Relaxed structures from a DFT study of these cases, among others:
- the reaction Ga(CH3)2* + F* + CH4(g) → Ga(CH3)3* + HF(g) at a top Ga atom (originally bonded to 5 F) on amorphous GaF3
- the reaction Ga(CH3)3* → Ga vacancy + Ga(CH3)3(g) at a top Ga atom (originally bonded to 5 F) on amorphous GaF3
- the reaction Ga* + 3 F* → Ga vacancy + GaF3(g) at a top Ga atom (originally bonded to 5 F) on amorphous GaF3
- the reaction Ga* + 3 F* + 3 CH4(g) → Ga vacancy + Ga(CH3)3(g) + 3 HF(g) at a top Ga atom (originally bonded to 5 F) on amorphous GaF3
- the vacancy left by removing a top Ga atom (originally bonded to 5 F) and 3 F on amorphous GaF3
- gaseous Ga(CH3)3
- the reaction Ga(CH3)2* + F* + Al(CH3)3(g) → Ga(CH3)3* + AlF(CH3)2(g) at a top Ga atom (originally bonded to 5 F) on amorphous GaF3
- the reaction Ga* + 3 F* + 3 Al(CH3)3(g) → Ga vacancy + Ga(CH3)3(g) + 3 AlF(CH3)2(g) at a top Ga atom (originally bonded to 5 F) on amorphous GaF3

They can include metastable forms and reference structures, such as a clean host or a free molecule. Learned potentials proposed many of the starting structures, and made any amorphous part.

A slab (C3F69Ga24H9), relaxed in r2SCAN+rVV10 with the first 37 atoms held:
105
Lattice="11.8 0 0 0 11.8 0 0 0 30" pbc="T T F"
F 5.499 10.3 6
F 2.721 4.565 6.251
F 8.123 4.655 6.911
F 0.906 1.278 6.956
F 5.497 5.391 7.026
F 10.036 0.454 7.3
F 3.39 7.111 7.346
F 7.75 7.463 7.412
Ga 3.699 5.171 7.524
F 10.577 3.028 7.555
Ga 5.578 10.918 7.602
F 7.37 11.511 7.599
F 5.22 0.968 7.843
Ga 7.06 5.948 7.872
F 0.721 6.88 7.936
F 3.733 10.646 8.024
Ga 11.488 1.407 8.189
F 8.195 2.291 8.338
F 4.308 3.477 8.263
Ga 9.163 3.945 8.331
F 10.085 5.64 8.307
F 1.759 9.291 8.547
Ga 8.721 0.465 8.625
Ga 2.305 7.481 8.839
F 2.752 1.047 8.898
F 10.232 8.165 8.928
F 5.935 9.578 8.884
F 2.911 5.622 9.138
F 5.808 6.727 9.138
F 9.158 10.447 9.086
Ga 2.246 11.035 9.052
F 0.512 11.544 9.05
Ga 4.396 1.905 9.258
F 7.716 4.903 9.253
Ga 11.276 6.661 9.362
F 0.51 2.511 9.515
F 10.194 1.097 9.606
F 3.774 8.16 9.839
F 0.273 5.069 9.907
F 9.89 3.655 10.023
F 6.005 2.429 10.083
F 4.813 0.255 10.227
F 7.679 0.463 10.233
F 1.046 7.471 10.23
Ga 5.663 8.213 10.239
F 7.633 8.212 10.317
Ga 9.289 9.071 10.278
F 3.546 2.778 10.662
F 2.811 10.698 10.795
Ga 11.553 3.55 10.901
F 10.132 6.688 10.882
F 10.91 9.191 11.188
F 5.333 9.655 11.38
Ga 6.864 1.578 11.502
F 6.072 4.627 11.647
F 1.59 1.127 11.651
F 8.218 2.771 11.689
F 1.437 3.776 11.736
F 3.106 5.878 11.706
F 8.756 10.096 11.748
F 5.474 7.132 11.762
Ga 4.41 11.208 11.874
F 11.096 2.129 12.041
F 6.189 0.033 12.31
Ga 2.735 2.563 12.346
F 10.788 4.54 12.286
F 11.18 11.393 12.348
F 8.405 5.626 12.472
F 3.886 1.059 12.624
F 0.27 6.759 12.596
Ga 4.798 5.544 12.655
Ga 10.199 6.243 12.832
F 2.298 8.269 12.842
F 6.177 2.482 12.956
Ga 10.281 9.808 12.965
Ga 0.351 0.98 13.1
F 3.854 3.851 13.07
Ga 7.43 4.117 13.097
Ga 2.024 6.428 13.142
F 9.621 8.029 13.06
F 3.681 10.342 13.32
F 1.625 2.246 13.821
F 0.146 9.289 13.765
F 3.822 6.509 13.916
F 1.489 11.486 13.946
F 6.091 5.218 13.975
Ga 1.962 9.706 13.991
H 9.351 2.935 14.065
F 1.556 5.211 14.289
F 9.525 10.528 14.366
F 11.083 1.197 14.577
C 8.495 3.391 14.575
F 10.242 5.898 14.554
H 7.871 2.658 15.084
H 8.802 4.22 15.211
H 11.674 4.148 15.471
F 2.368 9.16 15.575
H 8.627 0.286 15.94
Ga 10.28 2.157 16.104
C 11.495 3.605 16.398
C 9.096 0.802 16.776
H 0.643 3.204 16.761
H 11.095 4.302 17.135
H 9.683 0.067 17.33
H 8.341 1.225 17.438

A slab (C3F69Ga24H9), relaxed in r2SCAN+rVV10 with the first 37 atoms held:
105
Lattice="11.8 0 0 0 11.8 0 0 0 30" pbc="T T F"
F 5.499 10.3 6
F 2.721 4.565 6.251
F 8.123 4.655 6.911
F 0.906 1.278 6.956
F 5.497 5.391 7.026
F 10.036 0.454 7.3
F 3.39 7.111 7.346
F 7.75 7.463 7.412
Ga 3.699 5.171 7.524
F 10.577 3.028 7.555
Ga 5.578 10.918 7.602
F 7.37 11.511 7.599
F 5.22 0.968 7.843
Ga 7.06 5.948 7.872
F 0.721 6.88 7.936
F 3.733 10.646 8.024
Ga 11.488 1.407 8.189
F 8.195 2.291 8.338
F 4.308 3.477 8.263
Ga 9.163 3.945 8.331
F 10.085 5.64 8.307
F 1.759 9.291 8.547
Ga 8.721 0.465 8.625
Ga 2.305 7.481 8.839
F 2.752 1.047 8.898
F 10.232 8.165 8.928
F 5.935 9.578 8.884
F 2.911 5.622 9.138
F 5.808 6.727 9.138
F 9.158 10.447 9.086
Ga 2.246 11.035 9.052
F 0.512 11.544 9.05
Ga 4.396 1.905 9.258
F 7.716 4.903 9.253
Ga 11.276 6.661 9.362
F 0.51 2.511 9.515
F 10.194 1.097 9.606
F 3.785 8.167 9.826
F 0.25 5.047 9.911
F 9.886 3.627 10.038
F 6.002 2.473 10.084
F 4.88 0.293 10.246
F 1.02 7.469 10.216
F 7.631 8.139 10.211
Ga 5.668 8.241 10.216
F 7.682 0.476 10.261
Ga 9.241 9.061 10.27
F 3.513 2.811 10.652
F 2.875 10.726 10.742
Ga 11.572 3.52 10.924
F 10.176 6.663 10.904
F 10.746 9.334 11.261
F 5.325 9.702 11.382
Ga 6.814 1.561 11.487
F 5.839 4.753 11.543
F 8.134 2.823 11.718
F 1.49 3.814 11.718
F 8.462 9.989 11.721
F 5.568 7.239 11.768
F 11.493 1.936 11.904
F 3.025 6.131 11.864
Ga 4.367 11.21 11.891
F 10.815 4.468 12.323
F 8.398 5.518 12.347
F 2.064 8.636 12.344
F 6.121 0.103 12.401
F 3.745 1.115 12.431
Ga 2.827 2.785 12.411
F 1.109 11.421 12.407
Ga 4.68 5.8 12.68
Ga 7.211 4.215 12.813
Ga 10.23 6.219 12.843
F 0.218 6.871 12.767
F 10.381 11.581 12.761
F 6.082 2.594 12.88
F 9.435 7.93 12.994
Ga 9.859 9.798 13.07
F 3.889 4.027 13.178
Ga 2.03 7.01 13.408
F 3.522 10.505 13.356
Ga 0.076 0.817 13.493
F 1.732 2.016 13.624
Ga 1.601 9.966 13.621
F 11.581 9.425 13.722
F 6.078 5.311 13.873
F 3.971 6.995 13.898
F 8.134 3.604 14.289
F 1.823 5.526 14.322
H 10.329 2.488 14.383
F 10.083 5.775 14.532
F 8.942 10.183 14.518
F 1.931 8.461 14.714
H 7.772 0.463 14.837
F 1.206 11.321 14.793
C 10.863 1.689 14.91
H 10.214 0.904 15.306
H 6.401 1.378 15.509
C 7.428 1.055 15.687
H 11.512 2.106 15.675
Ga 8.53 2.611 15.933
H 9.983 4.564 16.428
H 7.453 0.41 16.564
C 9.367 3.918 17.054
H 8.595 4.526 17.529
H 9.968 3.443 17.827

A slab (C3F69Ga24H9), relaxed in r2SCAN+rVV10 with the first 37 atoms held:
105
Lattice="11.8 0 0 0 11.8 0 0 0 30" pbc="T T F"
F 5.499 10.3 6
F 2.721 4.565 6.251
F 8.123 4.655 6.911
F 0.906 1.278 6.956
F 5.497 5.391 7.026
F 10.036 0.454 7.3
F 3.39 7.111 7.346
F 7.75 7.463 7.412
Ga 3.699 5.171 7.524
F 10.577 3.028 7.555
Ga 5.578 10.918 7.602
F 7.37 11.511 7.599
F 5.22 0.968 7.843
Ga 7.06 5.948 7.872
F 0.721 6.88 7.936
F 3.733 10.646 8.024
Ga 11.488 1.407 8.189
F 8.195 2.291 8.338
F 4.308 3.477 8.263
Ga 9.163 3.945 8.331
F 10.085 5.64 8.307
F 1.759 9.291 8.547
Ga 8.721 0.465 8.625
Ga 2.305 7.481 8.839
F 2.752 1.047 8.898
F 10.232 8.165 8.928
F 5.935 9.578 8.884
F 2.911 5.622 9.138
F 5.808 6.727 9.138
F 9.158 10.447 9.086
Ga 2.246 11.035 9.052
F 0.512 11.544 9.05
Ga 4.396 1.905 9.258
F 7.716 4.903 9.253
Ga 11.276 6.661 9.362
F 0.51 2.511 9.515
F 10.194 1.097 9.606
F 3.778 8.166 9.836
F 0.265 5.069 9.916
F 9.88 3.668 10.019
F 6.009 2.431 10.093
F 4.848 0.256 10.234
F 1.045 7.474 10.228
Ga 5.666 8.224 10.235
F 7.698 0.464 10.252
F 7.633 8.222 10.325
Ga 9.302 9.075 10.286
F 3.523 2.743 10.667
F 2.817 10.719 10.794
Ga 11.552 3.538 10.909
F 10.128 6.697 10.886
F 10.925 9.194 11.186
F 5.34 9.67 11.382
Ga 6.853 1.552 11.493
F 5.967 4.665 11.5
F 8.178 2.833 11.655
F 3.037 5.935 11.725
F 8.772 10.105 11.749
F 1.542 1.116 11.82
F 1.428 3.774 11.759
F 5.458 7.147 11.762
F 11.061 2.105 11.945
Ga 4.398 11.212 11.881
F 6.21 0.046 12.343
F 10.778 4.547 12.288
Ga 2.709 2.544 12.377
F 8.388 5.603 12.404
F 11.236 11.378 12.404
F 3.943 1.08 12.602
Ga 4.728 5.567 12.609
F 0.259 6.78 12.608
Ga 7.332 4.163 12.825
Ga 10.213 6.248 12.838
F 6.218 2.545 12.947
F 2.289 8.308 12.873
F 3.871 3.878 13.016
Ga 10.314 9.826 12.969
F 9.63 8.037 13.056
Ga 2.003 6.486 13.206
Ga 0.256 1.066 13.299
F 3.676 10.368 13.334
F 0.137 9.272 13.822
F 1.772 2.305 13.929
F 6.117 5.178 13.855
F 3.84 6.519 13.926
Ga 1.949 9.743 14.044
F 1.487 11.499 14.083
F 8.337 3.577 14.248
F 9.508 10.557 14.349
F 1.529 5.311 14.385
F 10.147 5.869 14.546
H 9.989 0.97 14.62
H 10.738 2.663 14.583
H 7.716 0.452 14.812
C 10.874 1.593 14.767
H 6.472 1.461 15.585
F 2.402 9.087 15.576
C 7.482 1.06 15.686
H 11.341 1.411 15.733
Ga 8.722 2.524 15.872
H 10.154 4.496 16.396
H 7.52 0.411 16.561
C 9.6 3.79 17.016
H 8.852 4.337 17.592
H 10.274 3.284 17.707

A slab (C3F69Ga24H9), relaxed in r2SCAN+rVV10 with the first 37 atoms held:
105
Lattice="11.8 0 0 0 11.8 0 0 0 30" pbc="T T F"
F 5.499 10.3 6
F 2.721 4.565 6.251
F 8.123 4.655 6.911
F 0.906 1.278 6.956
F 5.497 5.391 7.026
F 10.036 0.454 7.3
F 3.39 7.111 7.346
F 7.75 7.463 7.412
Ga 3.699 5.171 7.524
F 10.577 3.028 7.555
Ga 5.578 10.918 7.602
F 7.37 11.511 7.599
F 5.22 0.968 7.843
Ga 7.06 5.948 7.872
F 0.721 6.88 7.936
F 3.733 10.646 8.024
Ga 11.488 1.407 8.189
F 8.195 2.291 8.338
F 4.308 3.477 8.263
Ga 9.163 3.945 8.331
F 10.085 5.64 8.307
F 1.759 9.291 8.547
Ga 8.721 0.465 8.625
Ga 2.305 7.481 8.839
F 2.752 1.047 8.898
F 10.232 8.165 8.928
F 5.935 9.578 8.884
F 2.911 5.622 9.138
F 5.808 6.727 9.138
F 9.158 10.447 9.086
Ga 2.246 11.035 9.052
F 0.512 11.544 9.05
Ga 4.396 1.905 9.258
F 7.716 4.903 9.253
Ga 11.276 6.661 9.362
F 0.51 2.511 9.515
F 10.194 1.097 9.606
F 3.787 8.166 9.825
F 0.252 5.037 9.893
F 9.87 3.613 10.039
F 6.001 2.47 10.097
F 4.885 0.29 10.24
F 1.022 7.473 10.211
Ga 5.673 8.245 10.212
F 7.635 8.168 10.238
F 7.684 0.489 10.265
Ga 9.257 9.074 10.288
F 3.505 2.83 10.636
F 2.888 10.723 10.734
Ga 11.558 3.519 10.915
F 10.19 6.634 10.907
F 10.762 9.414 11.251
F 5.317 9.696 11.396
Ga 6.814 1.556 11.502
F 5.791 4.741 11.536
F 1.473 3.802 11.724
F 8.484 10.074 11.713
F 8.129 2.812 11.79
F 5.558 7.234 11.756
F 11.473 1.909 11.885
F 2.983 6.134 11.859
Ga 4.368 11.212 11.888
F 10.815 4.458 12.305
F 2.08 8.674 12.307
F 1.061 11.402 12.31
F 6.115 0.099 12.407
F 3.756 1.131 12.403
Ga 2.824 2.78 12.39
F 8.356 5.487 12.384
Ga 4.642 5.808 12.646
F 0.272 6.896 12.678
Ga 7.16 4.202 12.828
F 9.396 7.956 12.847
F 6.039 2.598 12.875
Ga 10.268 6.233 12.879
F 10.364 11.616 12.961
Ga 9.826 9.807 13.091
F 3.829 4.047 13.19
Ga 0.085 0.848 13.447
Ga 2.03 7.068 13.391
F 3.47 10.564 13.353
Ga 1.549 10.007 13.55
F 1.724 1.966 13.58
F 11.559 9.383 13.694
F 6.013 5.339 13.856
F 3.954 7.03 13.866
F 7.952 3.682 14.434
F 1.765 5.667 14.421
F 8.885 9.975 14.555
F 11.081 1.822 14.655
F 1.929 8.556 14.685
F 1.047 11.405 14.686
C 10.147 5.83 14.789
H 10.253 4.744 14.868
H 9.187 6.241 15.115
H 10.947 6.298 15.36
H 7.003 6.551 15.834
Ga 8.336 4.41 16.217
H 10.136 2.65 16.345
C 7.03 5.778 16.597
H 6.039 5.324 16.655
C 9.435 3.082 17.056
H 8.789 2.29 17.44
H 7.265 6.232 17.561
H 9.975 3.525 17.893
